Relaxed structures from a DFT study of these cases:
- the reaction [C6H5N]H* + Ru(EtCp)2 → [C6H5N]Ru(EtCp)* + EtCpH (Ru(EtCp)2 = bis(ethylcyclopentadienyl)ruthenium) at a full inhibitor layer of aniline (bound by aniline + OH* → C6H6N* + H2O; 4.5 per nm²), less one molecule per cell, on amorphous Al2O3 with 7.2 OH per nm²
- the reaction O-H* + Ru(EtCp)2 → O-Ru(EtCp)* + EtCpH (Ru(EtCp)2 = bis(ethylcyclopentadienyl)ruthenium) at a full inhibitor layer of aniline (bound by aniline + OH* → C6H6N* + H2O; 4.5 per nm²), less one molecule per cell, on amorphous Al2O3 with 7.2 OH per nm²
- bis(ethylcyclopentadienyl)ruthenium adsorbed on a full inhibitor layer of aniline (bound by aniline + OH* → C6H6N* + H2O; 4.5 per nm²), less one molecule per cell, on amorphous Al2O3 with 7.2 OH per nm²
- the reaction [C6H6N]* + Ru(EtCp)2 → EtCp* + [C6H6N]Ru(EtCp) (Ru(EtCp)2 = bis(ethylcyclopentadienyl)ruthenium) at a full inhibitor layer of aniline (bound by aniline + OH* → C6H6N* + H2O; 4.5 per nm²) on amorphous Al2O3 with 7.2 OH per nm²
- bis(ethylcyclopentadienyl)ruthenium adsorbed on a full inhibitor layer of aniline (bound by aniline + OH* → C6H6N* + H2O; 4.5 per nm²) on amorphous Al2O3 with 7.2 OH per nm²
- the reaction O-H* + Ru(EtCp)2 → O-Ru(EtCp)* + EtCpH (Ru(EtCp)2 = bis(ethylcyclopentadienyl)ruthenium) at a full inhibitor layer of aniline (bound by aniline + OH* → C6H6N* + H2O; 4.5 per nm²) on amorphous Al2O3 with 7.2 OH per nm²

They can include metastable forms and reference structures, such as a clean host or a free molecule. Learned potentials proposed many of the starting structures, and made any amorphous part.

A slab (Al36C44H57N5O56Ru), relaxed in r2SCAN+rVV10 with the first 52 atoms held:
199
Lattice="10.3634 0 0 -0.0736 10.699 0 0 0 35" pbc="T T F"
H 0.559 4.656 6
H 9.607 0.713 6.199
H 5.632 10.403 6.731
O 0.467 5.129 6.829
O 9.748 10.666 6.761
H 9.216 6.821 7.071
O 5.081 10.394 7.52
H 5.85 3.325 7.611
H 1.074 0.032 7.696
O 8.667 6.339 7.703
O 9.895 2.857 7.856
O 7.309 9.059 7.923
O 7.394 1.112 8.008
O 5.21 2.731 8.013
O 2.407 3.369 8.13
Al 9.449 4.684 8.081
Al 1.776 5.05 8.104
O 2.843 6.349 8.106
Al 8.641 10.293 8.097
O 1.708 0.529 8.281
Al 1.059 2.227 8.485
Al 5.694 1.061 8.626
O 7.882 4.029 8.639
O 9.609 8.793 8.656
Al 8.473 2.212 8.85
Al 5.698 9.097 8.78
Al 8.071 7.672 8.858
O 3.776 9.044 9.201
Al 3.864 3.176 9.336
O 0.419 4.942 9.326
O 9.387 0.712 9.424
Al 3.141 7.388 9.432
O 4.031 1.361 9.509
O 6.329 7.542 9.528
Al 2.936 10.63 9.5
O 5.972 10.427 9.972
Al 6.879 4.149 10.114
O 0.801 2.328 10.245
O 5.134 4.168 10.174
Al 10.305 8.272 10.16
O 1.593 7.613 10.329
O 9.011 7.104 10.36
O 7.605 2.534 10.503
O 2.728 4.054 10.619
Al 0.226 0.58 10.739
O 4.096 6.629 10.674
Al 0.954 4.024 10.781
O 1.936 10.629 10.955
O 7.274 5.504 11.122
Al 5.875 6.843 11.183
O 9.971 9.604 11.252
Al 4.009 4.947 11.604
Al 5.867 10.11 11.64
Al 8.894 5.933 11.712
O 10.071 4.552 11.956
Al 7.997 1.804 12.09
Al 1.992 7.286 12.082
O 9.721 1.315 12.204
O 6.367 8.457 12.215
O 4.379 10.555 12.508
O 6.872 0.528 12.593
O 2.491 5.663 12.563
O 5.244 5.955 12.613
O 0.284 7.429 12.665
Al 2.539 10.397 12.685
O 4.471 3.583 12.782
Al 10.095 9.125 12.904
O 7.571 3.111 13.148
O 2.741 8.547 13.07
O 2.31 1.422 13.322
O 8.635 5.926 13.518
O 0.869 10.243 13.533
Al 0.355 1.225 13.725
Al 5.989 3.375 13.75
Al 3.51 2.54 13.804
Al 9.736 4.349 13.826
Al 7.093 8.55 13.902
Al 5.399 0.233 14.03
O 8.839 8.577 13.976
Al 2.281 5.409 14.294
Al 5.161 6.175 14.31
O 0.264 2.891 14.366
O 5.085 1.918 14.49
O 0.582 5.519 14.539
Al 9.967 7.037 14.476
H 1.643 3.363 14.83
O 2.609 3.734 14.787
O 6.511 7.167 14.793
O 6.667 10.031 14.85
O 6.028 4.726 14.911
O 3.518 6.579 14.862
O 3.987 9.911 14.921
O 9.377 0.895 14.956
Al 2.878 8.336 14.954
Al 7.651 5.602 15.097
O 1.026 8.048 15.168
O 8.656 4.128 15.305
Al 8.094 0.055 15.818
Al 9.3 2.545 15.812
H 4.083 9.925 15.893
H 2.014 1.583 16.047
H 6.757 2.135 16.032
N 8.876 6.713 16.092
H 0.95 8.1 16.132
H 8.484 7.628 16.336
N 7.522 1.732 16.571
N 2.972 8.565 16.859
H 1.069 6.259 17.019
H 4.726 6.521 16.97
N 8.767 9.609 17.019
H 9.779 9.69 17.04
H 4.04 0.697 17.117
C 2.041 1.467 17.125
H 2.473 9.393 17.181
C 9.306 6.131 17.348
N 10.269 2.621 17.354
H 5.376 3.035 17.513
H 6.211 9.265 17.644
C 3.175 0.937 17.728
C 0.277 5.984 17.704
C 7.178 1.94 17.947
C 0.97 1.957 17.902
C 4.246 6.757 17.91
H 7.273 5.866 17.99
C 3.325 7.815 17.972
H 9.742 3.079 18.091
C 8.32 5.724 18.249
C 6.022 2.64 18.293
C 8.277 9.205 18.259
C 6.899 9.089 18.469
H 8.89 0.898 18.715
C 0.621 5.459 18.946
C 7.991 1.439 18.965
H 5.333 5.253 18.959
C 4.599 6.044 19.046
C 3.255 0.763 19.104
H 1.67 5.36 19.199
C 2.784 8.113 19.239
H 10.213 9.006 19.174
C 1.067 1.769 19.298
H 2.082 8.936 19.325
C 9.141 8.937 19.33
C 8.658 5.197 19.485
H 4.144 0.341 19.555
C 5.673 2.806 19.63
C 6.402 8.768 19.723
C 9.999 5.068 19.842
C 2.172 1.168 19.877
H 0.259 2.129 19.927
H 4.752 3.32 19.879
H 5.331 8.7 19.865
H 7.873 4.888 20.166
C 7.637 1.606 20.294
C 4.057 6.349 20.288
C 3.147 7.398 20.37
C 6.478 2.292 20.638
C 8.637 8.596 20.575
H 10.27 4.653 20.807
C 7.263 8.519 20.785
H 2.191 3.816 20.864
H 2.19 1.046 20.954
H 8.263 1.17 21.063
H 4.346 5.793 21.17
H 2.71 7.666 21.326
H 9.326 8.386 21.386
H 6.2 2.416 21.679
H 6.867 8.258 21.759
C 2.475 3.88 21.903
H 0.062 0.777 22.049
H 3.81 2.102 22.156
H 9.035 3.062 22.375
H 1.417 9.622 22.534
C 3.33 2.966 22.589
H 1.43 5.724 22.622
C 2.079 4.887 22.834
C 10.352 1.347 22.964
H 2.811 10.613 22.965
C 9.612 2.558 23.136
C 2.088 9.893 23.353
Ru 1.357 2.955 23.527
H 2.63 8.992 23.65
C 3.469 3.394 23.947
C 2.689 4.588 24.092
C 0.605 1.009 24.213
C 9.765 2.977 24.492
C 1.32 10.477 24.532
H 4.377 1.67 24.771
H 5.379 3.103 24.816
H 9.331 3.861 24.935
H 0.631 9.717 24.923
C 4.351 2.747 24.967
H 2.572 5.162 24.999
C 0.235 2.025 25.151
H 2.086 0.008 25.348
H 0.532 2.053 26.189
C 3.937 3.004 26.409
H 2.911 2.673 26.577
H 3.989 4.067 26.652
H 4.591 2.475 27.103

A slab (Al36C44H57N5O56Ru), relaxed in r2SCAN+rVV10 with the first 52 atoms held:
199
Lattice="10.3634 0 0 -0.0736 10.699 0 0 0 35" pbc="T T F"
H 0.559 4.656 6
H 9.607 0.713 6.199
H 5.632 10.403 6.731
O 0.467 5.129 6.829
O 9.748 10.666 6.761
H 9.216 6.821 7.071
O 5.081 10.394 7.52
H 5.85 3.325 7.611
H 1.074 0.032 7.696
O 8.667 6.339 7.703
O 9.895 2.857 7.856
O 7.309 9.059 7.923
O 7.394 1.112 8.008
O 5.21 2.731 8.013
O 2.407 3.369 8.13
Al 9.449 4.684 8.081
Al 1.776 5.05 8.104
O 2.843 6.349 8.106
Al 8.641 10.293 8.097
O 1.708 0.529 8.281
Al 1.059 2.227 8.485
Al 5.694 1.061 8.626
O 7.882 4.029 8.639
O 9.609 8.793 8.656
Al 8.473 2.212 8.85
Al 5.698 9.097 8.78
Al 8.071 7.672 8.858
O 3.776 9.044 9.201
Al 3.864 3.176 9.336
O 0.419 4.942 9.326
O 9.387 0.712 9.424
Al 3.141 7.388 9.432
O 4.031 1.361 9.509
O 6.329 7.542 9.528
Al 2.936 10.63 9.5
O 5.972 10.427 9.972
Al 6.879 4.149 10.114
O 0.801 2.328 10.245
O 5.134 4.168 10.174
Al 10.305 8.272 10.16
O 1.593 7.613 10.329
O 9.011 7.104 10.36
O 7.605 2.534 10.503
O 2.728 4.054 10.619
Al 0.226 0.58 10.739
O 4.096 6.629 10.674
Al 0.954 4.024 10.781
O 1.936 10.629 10.955
O 7.274 5.504 11.122
Al 5.875 6.843 11.183
O 9.971 9.604 11.252
Al 4.009 4.947 11.604
Al 5.867 10.11 11.639
Al 8.895 5.932 11.713
O 10.072 4.552 11.958
Al 7.997 1.805 12.09
Al 1.993 7.285 12.082
O 9.721 1.316 12.206
O 6.366 8.458 12.216
O 4.379 10.558 12.505
O 6.871 0.529 12.593
O 2.491 5.662 12.564
O 5.244 5.955 12.612
O 0.286 7.429 12.666
Al 2.539 10.399 12.684
O 4.47 3.584 12.782
Al 10.096 9.125 12.904
O 7.571 3.112 13.149
O 2.742 8.548 13.066
O 2.31 1.423 13.324
O 8.637 5.927 13.518
O 0.87 10.243 13.534
Al 0.355 1.226 13.728
Al 5.988 3.378 13.748
Al 3.51 2.541 13.806
Al 9.739 4.35 13.829
Al 7.094 8.552 13.902
Al 5.403 0.236 14.026
O 8.841 8.577 13.977
Al 2.283 5.41 14.296
Al 5.162 6.177 14.309
O 0.266 2.892 14.372
O 5.086 1.92 14.489
O 0.584 5.519 14.545
Al 9.97 7.037 14.479
H 1.648 3.364 14.837
O 2.612 3.735 14.791
O 6.511 7.168 14.791
O 6.668 10.033 14.849
O 6.028 4.728 14.91
O 3.52 6.582 14.86
Al 2.88 8.339 14.947
O 3.991 9.914 14.914
O 9.379 0.897 14.96
Al 7.651 5.605 15.095
O 1.029 8.045 15.168
O 8.658 4.131 15.306
Al 8.093 0.058 15.819
Al 9.298 2.547 15.818
H 4.09 9.92 15.886
H 6.758 2.137 16.014
H 1.983 1.566 16.065
N 8.876 6.719 16.09
H 0.958 8.094 16.133
H 8.484 7.637 16.325
N 7.517 1.738 16.563
N 2.976 8.575 16.847
H 4.687 6.49 16.968
N 8.769 9.616 17.02
H 9.781 9.695 17.037
H 4.019 0.693 17.128
C 2.023 1.47 17.146
H 1.038 6.254 17.108
H 2.483 9.408 17.166
N 10.251 2.618 17.372
C 9.263 6.134 17.357
H 5.364 3.048 17.474
C 3.163 0.949 17.744
H 6.214 9.279 17.655
C 0.22 5.98 17.763
C 7.155 1.947 17.934
C 0.959 1.968 17.925
H 7.205 5.881 17.919
C 4.223 6.753 17.909
C 3.326 7.831 17.964
H 9.721 3.081 18.104
C 8.24 5.731 18.217
C 5.996 2.649 18.264
C 8.284 9.201 18.259
C 6.906 9.09 18.474
H 8.855 0.902 18.727
C 7.952 1.443 18.963
H 5.281 5.237 18.968
C 0.511 5.453 19.019
C 3.261 0.804 19.122
C 4.567 6.047 19.052
C 2.807 8.162 19.231
H 10.224 8.987 19.163
C 1.068 1.801 19.324
H 1.547 5.344 19.32
C 9.151 8.919 19.322
H 2.129 9.005 19.312
C 8.524 5.199 19.464
H 4.154 0.392 19.571
C 5.623 2.808 19.595
C 6.414 8.754 19.726
H 4.696 3.317 19.831
C 2.187 1.222 19.901
H 0.251 2.147 19.95
C 9.848 5.063 19.871
H 5.344 8.691 19.872
H 7.713 4.893 20.115
C 7.573 1.603 20.286
C 4.045 6.381 20.294
C 3.168 7.46 20.369
C 6.408 2.286 20.614
C 8.653 8.56 20.564
H 10.071 4.652 20.85
C 7.279 8.488 20.781
H 2.228 1.107 20.979
H 8.186 1.158 21.059
H 4.322 5.827 21.183
H 2.76 7.763 21.326
H 1.674 3.541 21.382
H 9.345 8.336 21.369
H 6.105 2.397 21.649
H 6.887 8.213 21.752
H 1.158 6.109 22.019
C 2.097 4.088 22.21
H 9.848 0.26 22.268
H 9.088 2.599 22.519
C 1.832 5.451 22.544
H 0.857 1.239 22.816
C 10.234 0.862 23.093
C 3.059 3.59 23.141
H 3.47 2.59 23.155
C 9.303 2.022 23.424
C 2.644 5.793 23.669
H 8.337 1.628 23.767
H 6.112 4.099 23.833
H 10.36 0.199 23.952
H 8.799 4.87 23.958
C 3.4 4.639 24.054
H 5.904 5.824 24.132
Ru 1.262 4.208 24.221
H 2.682 6.756 24.158
C 9.849 2.958 24.454
C 9.491 4.337 24.595
C 5.842 4.836 24.594
C 4.434 4.571 25.129
H 6.583 4.784 25.392
C 0.415 2.655 25.501
H 4.4 3.585 25.601
H 0.875 1.695 25.679
C 10.193 4.879 25.713
H 4.191 5.299 25.909
H 10.129 5.894 26.073
C 0.63 3.836 26.274
H 1.271 3.922 27.137

A slab (Al36C44H57N5O56Ru), relaxed in r2SCAN+rVV10 with the first 52 atoms held:
199
Lattice="10.3634 0 0 -0.0736 10.699 0 0 0 35" pbc="T T F"
H 0.559 4.656 6
H 9.607 0.713 6.199
H 5.632 10.403 6.731
O 0.467 5.129 6.829
O 9.748 10.666 6.761
H 9.216 6.821 7.071
O 5.081 10.394 7.52
H 5.85 3.325 7.611
H 1.074 0.032 7.696
O 8.667 6.339 7.703
O 9.895 2.857 7.856
O 7.309 9.059 7.923
O 7.394 1.112 8.008
O 5.21 2.731 8.013
O 2.407 3.369 8.13
Al 9.449 4.684 8.081
Al 1.776 5.05 8.104
O 2.843 6.349 8.106
Al 8.641 10.293 8.097
O 1.708 0.529 8.281
Al 1.059 2.227 8.485
Al 5.694 1.061 8.626
O 7.882 4.029 8.639
O 9.609 8.793 8.656
Al 8.473 2.212 8.85
Al 5.698 9.097 8.78
Al 8.071 7.672 8.858
O 3.776 9.044 9.201
Al 3.864 3.176 9.336
O 0.419 4.942 9.326
O 9.387 0.712 9.424
Al 3.141 7.388 9.432
O 4.031 1.361 9.509
O 6.329 7.542 9.528
Al 2.936 10.63 9.5
O 5.972 10.427 9.972
Al 6.879 4.149 10.114
O 0.801 2.328 10.245
O 5.134 4.168 10.174
Al 10.305 8.272 10.16
O 1.593 7.613 10.329
O 9.011 7.104 10.36
O 7.605 2.534 10.503
O 2.728 4.054 10.619
Al 0.226 0.58 10.739
O 4.096 6.629 10.674
Al 0.954 4.024 10.781
O 1.936 10.629 10.955
O 7.274 5.504 11.122
Al 5.875 6.843 11.183
O 9.971 9.604 11.252
Al 4.009 4.947 11.604
Al 5.867 10.11 11.639
Al 8.895 5.933 11.713
O 10.07 4.552 11.955
Al 7.997 1.805 12.09
Al 1.992 7.285 12.082
O 9.721 1.314 12.204
O 6.368 8.458 12.217
O 4.379 10.557 12.505
O 6.87 0.53 12.594
O 2.491 5.663 12.565
O 5.243 5.956 12.614
O 0.283 7.426 12.663
Al 2.54 10.397 12.683
O 4.473 3.583 12.782
Al 10.096 9.124 12.904
O 7.572 3.112 13.149
O 2.741 8.546 13.067
O 2.312 1.422 13.322
O 8.634 5.925 13.518
O 0.871 10.242 13.532
Al 0.356 1.224 13.724
Al 3.512 2.54 13.806
Al 5.99 3.375 13.751
Al 9.734 4.348 13.825
Al 7.094 8.552 13.905
Al 5.405 0.235 14.027
O 8.84 8.576 13.976
Al 2.281 5.411 14.296
Al 5.161 6.177 14.311
O 0.263 2.891 14.361
O 5.087 1.918 14.491
O 0.581 5.518 14.539
Al 9.966 7.035 14.477
H 1.651 3.365 14.839
O 2.613 3.736 14.788
O 6.511 7.168 14.794
O 6.028 4.727 14.912
O 3.518 6.581 14.866
O 4 9.9 14.914
O 6.674 10.037 14.852
O 9.383 0.892 14.959
Al 2.878 8.337 14.951
Al 7.651 5.602 15.098
O 1.025 8.044 15.164
O 8.658 4.127 15.307
Al 8.099 0.057 15.825
Al 9.312 2.546 15.81
H 4.097 9.908 15.887
H 2.015 1.55 15.998
H 6.772 2.144 16.058
N 8.873 6.715 16.091
H 0.951 8.106 16.128
H 8.48 7.632 16.332
N 7.541 1.736 16.587
N 2.961 8.586 16.854
H 4.077 0.712 17.035
H 1.054 6.255 17.039
H 4.676 6.514 17.017
N 8.752 9.602 17.029
C 2.074 1.469 17.078
H 9.764 9.666 17.065
H 2.472 9.426 17.158
N 10.302 2.619 17.34
C 9.288 6.134 17.351
H 5.416 3.049 17.554
H 6.18 9.304 17.618
C 3.227 0.96 17.663
C 0.256 5.982 17.718
C 1.021 1.971 17.871
C 4.187 6.771 17.948
C 7.22 1.95 17.968
H 7.248 5.878 17.977
C 3.28 7.842 17.981
H 9.788 3.082 18.084
C 8.293 5.73 18.242
C 6.074 2.658 18.327
C 8.237 9.207 18.263
C 6.853 9.116 18.454
H 8.94 0.904 18.716
C 3.346 0.819 19.039
C 8.047 1.451 18.977
H 5.246 5.276 19.036
C 0.587 5.451 18.961
C 4.516 6.072 19.1
H 1.633 5.346 19.224
C 2.72 8.163 19.234
H 10.156 8.964 19.204
C 1.159 1.819 19.268
C 9.08 8.92 19.345
H 2.028 8.997 19.296
H 4.249 0.413 19.476
C 8.618 5.197 19.48
C 5.744 2.831 19.668
C 6.333 8.8 19.699
C 2.283 1.24 19.831
C 9.954 5.058 19.845
H 5.259 8.75 19.826
H 0.365 2.192 19.908
H 4.827 3.347 19.928
H 7.828 4.888 20.154
C 7.715 1.63 20.31
C 3.955 6.4 20.328
C 3.051 7.458 20.38
C 8.552 8.585 20.581
C 6.562 2.32 20.666
H 10.212 4.633 20.81
C 7.174 8.534 20.773
H 2.336 1.154 20.911
H 2.142 3.803 20.902
H 8.351 1.198 21.073
H 4.221 5.852 21.223
H 2.593 7.736 21.324
H 9.225 8.36 21.401
H 6.3 2.447 21.71
H 6.76 8.277 21.74
H 0.137 0.803 21.793
C 2.423 3.878 21.941
H 4.01 2.304 22.139
C 3.419 3.087 22.596
H 2.375 10.189 22.587
H 1.107 5.516 22.723
C 0.194 1.13 22.822
C 1.878 4.781 22.906
H 8.995 2.736 22.95
H 0.511 8.63 23.196
C 9.759 2.145 23.436
Ru 1.495 2.729 23.532
C 1.986 10.171 23.61
C 1.099 0.604 23.802
H 2.06 8.001 23.773
C 1.338 8.811 23.886
C 3.489 3.485 23.971
H 6.239 3.686 23.96
C 2.534 4.539 24.153
H 2.844 10.311 24.273
H 4.653 1.909 24.79
C 10.161 2.25 24.803
C 5.781 3.745 24.949
H 0.936 8.771 24.9
C 0.842 1.299 25.029
C 4.461 2.969 24.983
H 2.334 5.049 25.086
H 5.616 4.8 25.173
H 9.756 2.936 25.533
H 6.491 3.347 25.676
H 1.367 1.137 25.96
H 4.018 3.032 25.981

A slab (Al36C38H52N4O57Ru), relaxed in r2SCAN+rVV10 with the first 52 atoms held:
188
Lattice="10.3634 0 0 -0.0736 10.699 0 0 0 32.5" pbc="T T F"
H 0.559 4.656 6
H 9.607 0.713 6.199
H 5.632 10.403 6.731
O 0.467 5.129 6.829
O 9.748 10.666 6.761
H 9.216 6.821 7.071
O 5.081 10.394 7.52
H 5.85 3.325 7.611
H 1.074 0.032 7.696
O 8.667 6.339 7.703
O 9.895 2.857 7.856
O 7.309 9.059 7.923
O 7.394 1.112 8.008
O 5.21 2.731 8.013
O 2.407 3.369 8.13
Al 9.449 4.684 8.081
Al 1.776 5.05 8.104
O 2.843 6.349 8.106
Al 8.641 10.293 8.097
O 1.708 0.529 8.281
Al 1.059 2.227 8.485
Al 5.694 1.061 8.626
O 7.882 4.029 8.639
O 9.609 8.793 8.656
Al 8.473 2.212 8.85
Al 5.698 9.097 8.78
Al 8.071 7.672 8.858
O 3.776 9.044 9.201
Al 3.864 3.176 9.336
O 0.419 4.942 9.326
O 9.387 0.712 9.424
Al 3.141 7.388 9.432
O 4.031 1.361 9.509
O 6.329 7.542 9.528
Al 2.936 10.63 9.5
O 5.972 10.427 9.972
Al 6.879 4.149 10.114
O 0.801 2.328 10.245
O 5.134 4.168 10.174
Al 10.305 8.272 10.16
O 1.593 7.613 10.329
O 9.011 7.104 10.36
O 7.605 2.534 10.503
O 2.728 4.054 10.619
Al 0.226 0.58 10.739
O 4.096 6.629 10.674
Al 0.954 4.024 10.781
O 1.936 10.629 10.955
O 7.274 5.504 11.122
Al 5.875 6.843 11.183
O 9.971 9.604 11.252
Al 4.009 4.947 11.604
Al 5.86 10.112 11.64
Al 8.898 5.921 11.702
O 10.062 4.532 11.948
Al 8.004 1.804 12.089
Al 2.003 7.283 12.078
O 9.724 1.299 12.227
O 6.359 8.462 12.221
O 4.376 10.568 12.516
O 6.862 0.544 12.583
O 2.493 5.661 12.568
O 5.245 5.959 12.615
O 0.286 7.416 12.638
Al 2.542 10.404 12.676
O 4.479 3.58 12.783
Al 10.109 9.121 12.896
O 2.737 8.556 13.064
O 7.602 3.11 13.165
O 2.317 1.416 13.355
O 8.624 5.902 13.5
O 0.884 10.23 13.534
Al 6.004 3.386 13.746
Al 0.355 1.2 13.761
Al 3.523 2.54 13.817
Al 9.702 4.318 13.826
Al 7.101 8.551 13.908
O 8.844 8.573 13.937
Al 5.431 0.235 14.028
Al 2.267 5.422 14.305
Al 5.165 6.191 14.315
O 0.223 2.865 14.388
Al 9.958 7.01 14.41
O 5.104 1.921 14.491
O 0.561 5.488 14.514
O 2.622 3.742 14.801
O 6.524 7.169 14.812
O 6.713 10.049 14.835
H 1.682 3.369 14.895
O 6.038 4.738 14.902
O 3.52 6.593 14.851
Al 2.858 8.351 14.946
O 4.099 9.836 14.938
O 9.449 0.827 15.061
Al 7.665 5.622 15.109
O 0.997 7.983 15.136
O 8.649 4.141 15.344
Al 9.31 2.54 15.83
Al 8.118 0.007 15.876
H 6.802 2.075 15.903
O 8.899 6.726 15.909
H 4.338 9.749 15.879
H 1.901 1.452 16.114
H 0.897 8.033 16.099
H 8.594 7.564 16.307
N 7.527 1.723 16.526
N 2.902 8.626 16.82
H 4.025 0.785 17.134
H 5.653 3.517 17.113
H 3.362 6.003 17.089
N 8.458 9.421 17.11
H 2.689 9.585 17.083
C 2.028 1.548 17.189
N 10.233 2.663 17.407
H 9.417 9.281 17.41
H 6.007 10.291 17.728
C 3.223 1.144 17.772
C 7.142 2.143 17.834
C 2.688 6.411 17.831
C 2.401 7.789 17.813
C 1.005 2.135 17.962
C 6.159 3.123 17.989
C 7.546 8.804 17.988
H 9.695 3.141 18.122
C 6.266 9.338 18.183
H 8.87 7.198 18.551
C 7.874 7.616 18.659
H 2.414 4.525 18.797
C 2.176 5.584 18.818
H 8.527 0.856 18.855
C 1.598 8.296 18.855
H 1.393 9.365 18.893
C 7.774 1.628 18.968
C 5.341 8.701 18.999
C 3.428 1.226 19.144
H 4.364 9.144 19.146
C 5.817 3.586 19.253
C 1.224 2.196 19.356
H 5.046 4.341 19.351
C 6.935 6.972 19.453
H 4.369 0.921 19.584
C 5.662 7.505 19.628
C 1.381 6.098 19.837
C 2.401 1.744 19.929
H 7.204 6.041 19.936
C 1.108 7.463 19.854
H 0.451 2.638 19.978
C 7.438 2.103 20.228
H 4.928 7.002 20.246
C 6.464 3.087 20.377
H 0.996 5.449 20.614
H 0.506 7.891 20.648
H 7.937 9.42 20.775
H 10.025 0.529 20.87
H 2.528 1.818 21.004
H 7.936 1.687 21.097
H 9.055 6.068 21.259
H 6.202 3.457 21.362
C 8.746 9.439 21.492
C 9.802 10.4 21.546
H 5.711 9.68 21.908
C 8.829 5.998 22.325
H 7.153 7.369 22.333
H 4.677 0.26 22.405
H 8.209 5.113 22.484
C 8.939 8.492 22.55
H 4.087 9.276 22.481
C 4.938 9.943 22.632
C 0.294 10.055 22.636
H 6.545 1.647 22.837
C 8.127 7.265 22.819
H 9.775 5.85 22.852
H 1.186 10.584 22.935
C 10.128 8.881 23.253
Ru 8.652 10.468 23.415
C 7.095 1.209 23.654
H 7.939 7.179 23.894
H 8.781 2.652 23.966
H 0.185 8.366 24.105
C 5.471 9.84 24.057
C 8.279 1.74 24.252
H 5.72 8.799 24.287
C 6.674 10.691 24.322
H 4.679 10.123 24.762
C 8.672 0.855 25.301
C 7.656 10.48 25.344
H 9.527 0.977 25.949
H 7.675 9.646 26.03
